Relaxed structures: F-43m SiC(100) on Pnnm FeAs2(101)

4 cells of SiC(100) on 1 of FeAs2(101), with [01-1] along [010]; the film is strained by −2.9% and −3.2% in the plane and +2.2% along its normal. The learned potential PET-MAD placed the film on the substrate, for up to three pairs of terminations. DFT then relaxed up to 6 Å on each side of the interface, with the rest of the substrate held and the rest of the film rigid, and the same atoms of each slab alone.

The interface (36 As, 36 C, 18 Fe and 36 Si atoms), relaxed in r2SCAN+rVV10:
126
Lattice="5.9521 0 0 0 5.9724 0 0 0 56" pbc="T T F"
As 0.867 1.219 6.759
As 2.109 4.206 6.753
Fe 2.918 2.101 7.184
Fe 0.061 5.087 7.181
As 5.118 2.955 7.33
As 3.812 5.944 7.33
As 2.159 2.828 9.197
As 0.819 5.809 9.197
Fe 2.988 0.652 9.63
Fe 5.941 3.637 9.632
As 5.124 1.507 10.035
As 3.806 4.496 10.036
As 2.158 1.445 11.672
As 0.818 4.431 11.672
Fe 0 2.266 12.121
Fe 2.976 5.252 12.121
As 5.134 0.1 12.569
As 3.794 3.087 12.569
As 2.158 0.072 14.185
As 0.818 3.058 14.185
Fe 0 0.893 14.634
Fe 2.976 3.879 14.634
As 3.794 1.714 15.082
As 5.134 4.7 15.082
As 0.818 1.685 16.698
As 2.158 4.671 16.698
Fe 2.976 2.506 17.147
Fe 0 5.492 17.147
As 3.794 0.341 17.595
As 5.134 3.327 17.595
As 0.818 0.312 19.211
As 2.158 3.298 19.211
Fe 2.976 1.133 19.66
Fe 0 4.119 19.66
As 5.134 1.954 20.108
As 3.794 4.94 20.108
As 2.158 1.925 21.724
As 0.818 4.911 21.724
Fe 0 2.746 22.172
Fe 2.976 5.732 22.172
As 5.134 0.581 22.621
As 3.794 3.567 22.621
As 2.167 0.562 24.231
As 0.809 3.549 24.23
Fe 0.012 1.415 24.689
Fe 2.963 4.401 24.688
As 3.822 2.2 25.087
As 5.106 5.186 25.084
As 0.867 2.115 26.824
As 2.111 5.097 26.825
Fe 5.921 0.01 27.022
Fe 3.011 2.995 27.027
As 3.776 0.898 27.911
As 5.151 3.883 27.896
Si 0.235 0.678 29.012
Si 2.753 3.665 29.015
C 4.551 0.894 29.875
C 4.392 3.88 29.874
C 1.565 0.921 30.116
C 1.426 3.908 30.121
Si 4.478 2.386 31.023
Si 4.465 5.372 31.023
Si 1.482 2.406 31.143
Si 1.508 5.394 31.143
C 3.014 2.404 32.204
C 5.923 2.397 32.213
C 3.019 5.384 32.213
C 5.928 5.391 32.204
Si 2.999 0.91 33.313
Si 5.939 0.905 33.315
Si 3.003 3.891 33.315
Si 5.943 3.896 33.312
C 1.494 0.907 34.413
C 4.469 0.907 34.44
C 1.496 3.893 34.413
C 4.473 3.894 34.439
Si 1.495 2.4 35.534
Si 4.471 2.4 35.534
Si 1.495 5.387 35.534
Si 4.471 5.387 35.534
C 0.007 2.401 36.647
C 2.983 2.401 36.647
C 0.007 5.387 36.647
C 2.983 5.387 36.647
Si 0.007 0.907 37.757
Si 2.983 0.907 37.757
Si 0.007 3.894 37.757
Si 2.983 3.894 37.757
C 1.495 0.907 38.87
C 4.471 0.907 38.87
C 1.495 3.894 38.87
C 4.471 3.894 38.87
Si 1.495 2.4 39.981
Si 4.471 2.4 39.981
Si 1.495 5.387 39.981
Si 4.471 5.387 39.981
C 0.007 2.401 41.094
C 2.983 2.401 41.094
C 0.007 5.387 41.094
C 2.983 5.387 41.094
Si 0.007 0.907 42.204
Si 2.983 0.907 42.204
Si 0.007 3.894 42.204
Si 2.983 3.894 42.204
C 1.495 0.893 43.313
C 4.47 0.924 43.314
C 1.494 3.91 43.314
C 4.471 3.88 43.313
Si 1.495 2.402 44.385
Si 4.471 5.388 44.385
Si 4.471 2.402 44.458
Si 1.495 5.388 44.458
C 0.08 2.402 45.54
C 2.91 2.402 45.539
C 3.056 5.388 45.54
C 5.886 5.388 45.539
Si 0.006 0.908 46.666
Si 2.984 0.91 46.666
Si 0.008 3.896 46.666
Si 2.982 3.894 46.666
C 1.495 0.259 47.637
C 4.472 1.558 47.641
C 4.471 3.245 47.637
C 1.496 4.544 47.641
Si 4.463 2.409 49.296
Si 1.487 5.395 49.296

The strained slab of F-43m SiC(100) alone (36 C and 36 Si atoms), relaxed in r2SCAN+rVV10:
72
Lattice="5.9521 0 0 0 5.9724 0 0 0 34.56" pbc="T T F"
Si 0.005 0.91 6.846
Si 2.981 3.895 6.846
C 0.826 0.905 8.516
C 5.138 0.906 8.516
C 2.162 3.891 8.516
C 3.802 3.892 8.516
Si 1.494 2.398 9.481
Si 4.47 2.399 9.481
Si 1.494 5.384 9.481
Si 4.47 5.385 9.481
C 2.982 2.321 10.612
C 0.005 2.476 10.611
C 0.006 5.307 10.612
C 2.982 5.462 10.611
Si 0.006 0.905 11.684
Si 2.982 3.891 11.684
Si 2.982 0.905 11.765
Si 0.006 3.891 11.765
C 1.477 0.905 12.836
C 4.486 0.905 12.836
C 1.51 3.892 12.836
C 4.454 3.892 12.836
Si 1.494 2.398 13.944
Si 4.47 2.398 13.944
Si 1.494 5.385 13.944
Si 4.47 5.385 13.944
C 0.005 2.399 15.058
C 2.982 2.399 15.058
C 0.005 5.385 15.058
C 2.982 5.385 15.058
Si 0.005 0.905 16.168
Si 2.982 0.905 16.168
Si 0.005 3.892 16.168
Si 2.982 3.892 16.168
C 1.493 0.905 17.281
C 4.47 0.905 17.281
C 1.493 3.892 17.281
C 4.47 3.892 17.281
Si 1.494 2.398 18.391
Si 4.47 2.398 18.391
Si 1.494 5.385 18.391
Si 4.47 5.385 18.391
C 0.005 2.399 19.504
C 2.982 2.399 19.504
C 0.005 5.385 19.504
C 2.982 5.385 19.504
Si 0.005 0.905 20.614
Si 2.982 0.905 20.614
Si 0.005 3.892 20.614
Si 2.982 3.892 20.614
C 1.493 0.891 21.724
C 4.469 0.922 21.724
C 1.493 3.908 21.724
C 4.469 3.878 21.724
Si 1.493 2.4 22.795
Si 4.469 5.386 22.795
Si 4.469 2.4 22.868
Si 1.493 5.386 22.868
C 2.909 2.4 23.95
C 5.885 5.386 23.95
C 0.078 2.4 23.95
C 3.054 5.386 23.95
Si 0.005 0.906 25.076
Si 2.982 0.908 25.077
Si 0.006 3.894 25.077
Si 2.981 3.892 25.076
C 1.494 0.257 26.047
C 4.47 3.243 26.047
C 4.47 1.556 26.051
C 1.494 4.542 26.051
Si 4.461 2.407 27.706
Si 1.485 5.393 27.706

The interface (36 As, 36 C, 18 Fe and 36 Si atoms), relaxed in r2SCAN+rVV10:
126
Lattice="5.9521 0 0 0 5.9724 0 0 0 56" pbc="T T F"
As 0.867 1.219 7.013
As 2.109 4.206 7.008
Fe 2.918 2.101 7.438
Fe 0.061 5.087 7.436
As 5.118 2.955 7.584
As 3.812 5.944 7.584
As 2.159 2.828 9.451
As 0.819 5.809 9.451
Fe 2.988 0.652 9.884
Fe 5.941 3.637 9.886
As 5.124 1.507 10.289
As 3.806 4.496 10.29
As 2.158 1.445 11.926
As 0.818 4.431 11.926
Fe 0 2.266 12.375
Fe 2.976 5.252 12.375
As 5.134 0.1 12.823
As 3.794 3.087 12.823
As 2.158 0.072 14.439
As 0.818 3.058 14.439
Fe 0 0.893 14.888
Fe 2.976 3.879 14.888
As 3.794 1.714 15.336
As 5.134 4.7 15.336
As 0.818 1.685 16.952
As 2.158 4.671 16.952
Fe 2.976 2.506 17.401
Fe 0 5.492 17.401
As 3.794 0.341 17.849
As 5.134 3.327 17.849
As 0.818 0.312 19.465
As 2.158 3.298 19.465
Fe 2.976 1.133 19.914
Fe 0 4.119 19.914
As 5.134 1.954 20.362
As 3.794 4.94 20.362
As 2.158 1.925 21.978
As 0.818 4.911 21.978
Fe 0 2.746 22.427
Fe 2.976 5.732 22.427
As 5.134 0.581 22.875
As 3.794 3.567 22.875
As 2.172 0.58 24.489
As 0.813 3.535 24.47
Fe 2.959 4.402 24.869
Fe 0.008 1.394 24.987
As 5.115 5.147 25.335
As 3.763 2.257 25.471
As 2.067 4.96 26.989
As 0.862 1.9 27.071
Fe 5.92 5.827 27.372
As 3.829 0.632 27.822
Fe 2.9 2.728 27.854
As 5.146 3.546 28.195
C 2.427 4.159 28.763
C 5.26 0.534 29.126
Si 2.409 1.813 30.005
Si 5.35 2.036 30.138
Si 5.305 5.064 30.186
Si 2.342 5.348 30.172
C 0.913 2.099 31.17
C 3.852 2.073 31.209
C 0.851 5.054 31.242
C 3.824 5.038 31.269
Si 0.857 0.601 32.327
Si 3.862 0.585 32.344
Si 3.822 3.546 32.334
Si 0.886 3.56 32.32
C 2.354 0.584 33.433
C 5.333 3.557 33.43
C 5.339 0.59 33.454
C 2.35 3.559 33.453
Si 2.354 5.059 34.548
Si 5.334 5.053 34.545
Si 2.353 2.072 34.555
Si 5.332 2.08 34.555
C 0.867 2.073 35.661
C 3.843 2.073 35.661
C 0.867 5.059 35.661
C 3.843 5.059 35.661
Si 0.867 0.579 36.772
Si 3.843 0.579 36.772
Si 0.867 3.566 36.772
Si 3.843 3.566 36.772
C 2.355 0.58 37.885
C 5.331 0.58 37.885
C 2.355 3.566 37.885
C 5.331 3.566 37.885
Si 2.355 2.073 38.995
Si 5.331 2.073 38.995
Si 2.355 5.059 38.995
Si 5.331 5.059 38.995
C 0.867 2.073 40.108
C 3.843 2.073 40.108
C 0.867 5.059 40.108
C 3.843 5.059 40.108
Si 0.867 0.579 41.218
Si 3.843 0.579 41.218
Si 0.867 3.566 41.218
Si 3.843 3.566 41.218
C 2.355 0.58 42.331
C 5.331 0.58 42.331
C 2.355 3.566 42.331
C 5.331 3.566 42.331
Si 2.357 2.073 43.435
Si 5.332 2.073 43.435
Si 2.356 5.059 43.435
Si 5.333 5.059 43.435
C 0.868 2.074 44.55
C 3.844 2.075 44.551
C 0.868 5.061 44.551
C 3.844 5.06 44.55
Si 0.868 0.587 45.654
Si 3.844 0.576 45.651
Si 0.868 3.562 45.651
Si 3.844 3.573 45.654
C 2.36 0.581 46.776
C 5.328 0.582 46.776
C 2.352 3.568 46.776
C 5.336 3.567 46.776
Si 2.564 2.074 47.866
Si 5.118 2.075 47.868
Si 2.142 5.062 47.868
Si 5.54 5.06 47.866
C 3.841 2.107 49.031
C 0.865 5.093 49.031

The strained slab of F-43m SiC(100) alone (36 C and 36 Si atoms), relaxed in r2SCAN+rVV10:
72
Lattice="5.9521 0 0 0 5.9724 0 0 0 33.6" pbc="T T F"
C 1.829 3.697 6.872
Si 0.054 3.795 6.976
Si 2.216 2.047 7.768
Si 2.291 5.264 7.788
Si 5.276 1.673 7.874
C 5.344 5.325 8.099
C 3.942 5.138 8.848
C 3.754 2.081 8.877
C 0.778 2.076 8.998
C 0.718 5.198 8.988
Si 0.79 3.626 10.034
Si 3.819 3.61 9.964
Si 3.768 0.626 10.052
Si 0.782 0.648 10.151
C 2.314 3.63 11.105
C 2.299 0.621 11.182
C 5.231 0.645 11.199
C 5.262 3.617 11.151
Si 2.298 2.138 12.258
Si 5.256 2.137 12.278
Si 2.295 5.099 12.268
Si 5.255 5.108 12.271
C 0.8 2.126 13.38
C 3.776 2.126 13.38
C 0.8 5.112 13.38
C 3.776 5.112 13.38
Si 0.8 0.633 14.49
Si 3.776 0.633 14.49
Si 0.8 3.619 14.49
Si 3.776 3.619 14.49
C 2.288 0.633 15.603
C 5.264 0.633 15.603
C 2.288 3.619 15.603
C 5.264 3.619 15.603
Si 2.288 2.126 16.713
Si 5.264 2.126 16.713
Si 2.288 5.112 16.713
Si 5.264 5.112 16.713
C 0.8 2.126 17.826
C 3.776 2.126 17.826
C 0.8 5.112 17.826
C 3.776 5.112 17.826
Si 0.8 0.633 18.936
Si 3.776 0.633 18.936
Si 0.8 3.619 18.936
Si 3.776 3.619 18.936
C 2.288 0.633 20.049
C 5.264 0.633 20.049
C 2.288 3.619 20.049
C 5.264 3.619 20.049
Si 2.289 2.127 21.153
Si 5.265 2.126 21.153
Si 2.289 5.113 21.153
Si 5.265 5.113 21.153
C 0.8 2.127 22.268
C 3.776 2.128 22.269
C 0.8 5.114 22.269
C 3.776 5.113 22.268
Si 0.8 0.64 23.372
Si 3.776 0.629 23.369
Si 0.801 3.616 23.369
Si 3.776 3.626 23.372
C 2.292 0.634 24.494
C 5.261 0.635 24.494
C 2.285 3.621 24.494
C 5.268 3.62 24.494
Si 2.497 2.128 25.584
Si 5.051 2.129 25.586
Si 2.075 5.115 25.586
Si 5.473 5.114 25.584
C 3.773 2.16 26.749
C 0.797 5.146 26.749
